Relaxed structures: Pmmn Cu3Sn(001) on I4/mcm CoSn2(110)

2 cells of Cu3Sn(001) on 2 of CoSn2(110), with [010] along [001]; the film is strained by +3.9% and −0.8% in the plane and −1.6% along its normal. The learned potential PET-MAD placed the film on the substrate, for up to three pairs of terminations. DFT then relaxed up to 6 Å on each side of the interface, with the rest of the substrate held and the rest of the film rigid, and the same atoms of each slab alone.

The strained slab of Pmmn Cu3Sn(001) alone (36 Cu and 12 Sn atoms), relaxed in r2SCAN+rVV10:
48
Lattice="2.8163 4.6258 0 -7.5978 4.6258 0 0 0 25.6" pbc="T T F"
Sn -0.004 0.006 6.488
Sn -3.803 2.319 6.488
Cu 1.404 2.319 6.91
Cu -2.395 4.632 6.91
Cu -1.218 2.289 7.404
Cu -5.017 4.602 7.404
Cu 0.227 4.662 7.404
Cu -3.572 6.975 7.404
Cu 0.671 1.115 8.913
Cu -3.128 3.428 8.913
Cu 2.136 3.523 8.913
Cu -1.662 5.836 8.913
Cu -1.904 1.163 9.612
Cu -5.703 3.476 9.612
Sn -0.496 3.475 9.664
Sn -4.295 5.788 9.664
Sn -0.005 0.006 11.259
Sn -3.804 2.319 11.259
Cu 1.403 2.319 11.332
Cu -2.396 4.632 11.332
Cu -1.202 2.316 12.033
Cu -5.001 4.629 12.033
Cu 0.209 4.635 12.033
Cu -3.59 6.948 12.033
Cu 0.701 1.165 13.535
Cu -3.098 3.478 13.535
Cu 2.106 3.471 13.533
Cu -1.693 5.784 13.533
Cu -1.904 1.161 14.222
Cu -5.703 3.474 14.222
Sn -0.497 3.475 14.357
Sn -4.296 5.788 14.357
Sn -0.005 0.003 15.886
Sn -3.804 2.316 15.886
Cu 1.4 2.318 16.058
Cu -2.398 4.63 16.058
Cu -1.182 2.35 16.665
Cu 0.188 4.599 16.667
Cu -4.981 4.662 16.665
Cu -3.611 6.912 16.667
Cu 0.697 1.151 18.22
Cu -3.102 3.464 18.22
Cu 2.115 3.477 18.221
Cu -1.684 5.79 18.221
Cu -1.899 1.158 18.711
Cu -5.698 3.471 18.711
Sn -0.495 3.472 19.08
Sn -4.294 5.785 19.08

The interface (12 Co, 36 Cu and 36 Sn atoms), relaxed in r2SCAN+rVV10:
84
Lattice="2.8163 4.6258 0 -7.5978 4.6258 0 0 0 40.32" pbc="T T F"
Sn 1.375 2.332 6.654
Sn -1.016 6.957 6.654
Sn -6.192 3.772 7.537
Sn -0.985 3.772 7.537
Co -3.093 3.458 8.928
Co -6.88 5.785 8.93
Co -1.673 5.785 8.93
Co -5.484 8.084 8.928
Sn -1.87 1.143 9.23
Sn -4.26 5.768 9.23
Sn -4.459 2.715 10.965
Sn 0.748 2.715 10.965
Sn -1.736 4.226 10.992
Sn -4.127 8.852 10.992
Sn -1.899 1.156 12.428
Sn -4.29 5.782 12.428
Co 0.704 1.156 13.169
Co -3.095 3.469 13.169
Co 2.112 3.469 13.169
Co -1.687 5.782 13.169
Sn -5.698 3.469 13.909
Sn -0.491 3.469 13.909
Sn -3.003 4.997 15.375
Sn 2.167 5.019 15.384
Sn -0.329 6.539 15.378
Sn -5.573 6.561 15.368
Sn -2.883 8.093 16.878
Sn -0.493 3.468 17.25
Co -3.143 3.462 17.498
Co -6.87 5.741 17.499
Co -1.704 5.824 17.497
Co -5.44 8.088 17.498
Sn -4.285 5.776 18.401
Sn 0.918 5.779 18.445
Sn -1.312 7.132 19.724
Sn -4.456 9.047 19.723
Sn -0.493 3.462 21.032
Cu 0.917 5.773 21.235
Sn -4.289 5.772 21.293
Cu -2.885 8.088 21.585
Cu 0.683 1.187 22.034
Cu -3.053 3.457 22.031
Cu 2.067 3.461 22.034
Cu -1.665 5.737 22.031
Cu -1.196 2.311 23.46
Cu 0.206 4.614 23.461
Cu -4.997 4.623 23.636
Cu -3.594 6.928 23.636
Cu 1.383 2.318 24.221
Cu -2.377 4.608 24.211
Sn 2.79 4.632 24.336
Sn -0.966 6.919 24.339
Sn -0.498 3.463 25.86
Sn -4.296 5.776 25.906
Cu 0.91 5.775 26.005
Cu -2.887 8.088 26.019
Cu 0.7 1.153 26.688
Cu -3.099 3.466 26.688
Cu 2.104 3.459 26.688
Cu -1.694 5.772 26.688
Cu -1.202 2.302 28.189
Cu -5.001 4.615 28.189
Cu 0.209 4.622 28.19
Cu -3.59 6.935 28.19
Cu 1.403 2.305 28.877
Cu -2.396 4.618 28.877
Sn 2.81 4.619 29.012
Sn -0.989 6.932 29.012
Sn -0.497 3.459 30.541
Sn -4.296 5.772 30.541
Cu 0.908 5.774 30.713
Cu -2.891 8.087 30.713
Cu 0.679 1.117 31.322
Cu -3.12 3.429 31.322
Cu 2.125 3.493 31.32
Cu -1.674 5.806 31.32
Cu -1.193 2.308 32.876
Cu -4.992 4.62 32.876
Cu 0.205 4.608 32.875
Cu -3.594 6.921 32.875
Cu -2.392 4.615 33.366
Cu -6.19 6.928 33.366
Sn -0.987 6.928 33.735
Sn -4.786 9.241 33.735

The interface (12 Co, 36 Cu and 36 Sn atoms), relaxed in r2SCAN+rVV10:
84
Lattice="2.8163 4.6258 0 -7.5978 4.6258 0 0 0 40.32" pbc="T T F"
Sn -4.297 5.785 7.095
Sn 0.91 5.785 7.095
Co 0.698 1.153 8.04
Co -3.095 3.47 8.039
Co 2.112 3.47 8.039
Co -1.692 5.779 8.04
Sn -5.698 3.47 8.357
Sn -0.491 3.47 8.357
Sn -3.03 5.014 10.099
Sn 2.177 5.014 10.099
Sn -5.556 6.551 10.097
Sn -0.349 6.551 10.097
Sn -5.699 3.47 11.467
Sn -0.492 3.47 11.467
Co 0.704 1.156 12.276
Co -3.095 3.469 12.276
Co 2.112 3.469 12.276
Co -1.687 5.782 12.276
Sn -1.899 1.156 13.017
Sn -4.29 5.782 13.017
Sn -4.443 2.704 14.483
Sn 0.769 2.701 14.496
Sn -6.954 4.233 14.482
Sn -1.752 4.236 14.495
Sn -4.29 5.781 15.994
Sn 0.918 5.78 15.957
Co -3.112 3.486 16.703
Co -6.866 5.773 16.703
Co -1.711 5.787 16.703
Co -5.466 8.073 16.703
Sn -2.881 8.093 17.49
Sn -0.49 3.467 17.581
Sn 2.238 4.976 18.778
Sn -0.407 6.586 18.786
Sn -2.906 4.938 18.934
Sn -5.685 6.63 18.951
Sn -2.88 8.092 20.605
Cu -0.471 3.455 20.942
Cu -4.284 5.776 20.962
Sn 0.927 5.775 21.221
Cu -3.077 3.532 21.432
Cu -1.736 5.735 21.431
Cu -6.818 5.807 21.474
Cu -5.475 8.014 21.474
Cu -4.967 4.548 23.007
Cu -3.506 6.947 23.006
Cu -1.067 2.366 23.263
Cu 0.223 4.484 23.263
Cu -0.918 6.897 23.646
Cu -4.728 9.217 23.684
Sn -2.394 4.626 23.882
Sn -6.061 6.858 23.902
Sn -2.823 8.057 25.394
Sn 0.967 5.75 25.462
Cu -0.439 3.435 25.593
Cu -4.226 5.741 25.601
Cu -3.043 3.431 26.256
Cu -6.842 5.744 26.256
Cu -1.631 5.751 26.256
Cu -5.43 8.064 26.256
Cu -1.139 2.281 27.758
Cu -4.938 4.594 27.758
Cu 0.266 4.587 27.756
Cu -3.533 6.9 27.756
Cu -0.928 6.903 28.445
Cu -4.727 9.216 28.445
Sn -2.337 4.591 28.58
Sn -6.136 6.904 28.58
Sn 0.971 5.745 30.108
Sn -2.828 8.057 30.108
Cu -0.44 3.433 30.281
Cu -4.239 5.746 30.281
Cu -3.022 3.465 30.888
Cu -1.652 5.715 30.889
Cu -6.821 5.778 30.888
Cu -5.451 8.027 30.889
Cu -1.144 2.267 32.442
Cu -4.943 4.58 32.442
Cu 0.275 4.593 32.444
Cu -3.524 6.906 32.444
Cu -0.924 6.9 32.934
Cu -4.723 9.213 32.934
Sn -2.336 4.588 33.303
Sn -6.135 6.901 33.303
